Relaxed point defects in HgCd4Te5 (R3m)

Each is one defect in a periodic cell, named by the atoms that it adds and removes. Nearby atoms may have rearranged, and its site needn't be the most stable one. Unless it was free, the lattice is the bulk crystal's, which may come from another functional.

One interstitial Si atom (Cd32Hg8SiTe40), relaxed in r2SCAN+rVV10 with the lattice free:
81
Lattice="4.6328 7.9658 0.1216 4.6097 -7.954 0.1175 -0.9433 21.2201 -37.871" pbc="T T T"
Hg 2.208 22.028 -37.503
Hg 1.996 17.135 -37.373
Si 4.343 21.085 -36.842
Te 0.011 21.043 -35.207
Te 2.261 25.052 -35.171
Te 2.344 17.135 -34.666
Te 4.752 21.267 -34.354
Cd 4.755 15.648 -33.915
Cd 2.208 19.895 -33.907
Cd 7.116 19.598 -33.82
Cd 4.427 24.08 -33.75
Te 4.523 15.82 -31.093
Te 2.21 19.829 -31.072
Te 6.866 19.802 -30.999
Te 4.505 23.85 -30.944
Cd 2.189 14.51 -30.208
Cd 4.518 18.482 -30.147
Cd 4.496 10.583 -29.998
Cd 6.782 14.533 -30
Te 2.11 14.519 -27.372
Te 4.433 18.498 -27.312
Te 4.418 10.562 -27.197
Te 6.727 14.532 -27.183
Cd 2.115 17.169 -26.4
Cd 4.419 21.154 -26.35
Cd 4.382 13.235 -26.305
Cd 6.702 17.195 -26.255
Te 2.006 9.229 -23.553
Te -0.289 13.201 -23.646
Te 2.03 17.182 -23.575
Te 4.32 13.219 -23.488
Cd 4.303 7.906 -22.584
Cd 1.989 11.89 -22.618
Cd 6.618 11.893 -22.532
Cd 4.308 15.875 -22.547
Te 4.236 7.911 -19.759
Te 1.921 11.896 -19.8
Te 6.544 11.902 -19.71
Te 4.234 15.87 -19.732
Hg 1.902 6.593 -18.871
Hg -0.419 10.572 -18.938
Hg 4.217 10.573 -18.818
Hg 1.9 14.551 -18.831
Te 4.119 2.619 -15.994
Te 1.826 6.595 -16.045
Te 4.147 10.579 -15.989
Te 6.444 6.601 -15.89
Cd 1.804 9.264 -15.139
Cd 4.104 5.269 -15.045
Cd 6.428 9.269 -14.97
Cd 4.133 13.232 -15.04
Te 1.727 9.277 -12.317
Te 4.028 5.259 -12.22
Te 4.073 13.233 -12.21
Te 6.359 9.274 -12.144
Cd 4.006 7.935 -11.353
Cd 4.025 -0.019 -11.301
Cd 1.707 3.955 -11.263
Cd 6.337 3.973 -11.226
Te 3.965 -0.022 -8.478
Te 3.9 7.942 -8.536
Te 1.646 3.95 -8.432
Te 6.265 4.003 -8.406
Cd 3.975 2.62 -7.513
Cd 1.622 6.634 -7.508
Cd 6.205 6.698 -7.537
Cd 3.908 10.573 -7.544
Te 3.988 2.643 -4.677
Te 6.156 6.709 -4.733
Te 6.115 -1.388 -4.567
Te 8.437 2.449 -4.602
Cd 3.724 -2.852 -4.003
Cd 1.639 1.384 -3.811
Cd 3.879 5.331 -3.765
Cd 6.112 1.224 -3.456
Te 3.32 -2.152 -1.35
Te 1.281 2.14 -1.074
Te 3.993 5.106 -0.953
Hg 4.582 7.729 -0.76
Te 6.598 1.448 -0.559
Hg 6.013 -2.185 -0.176
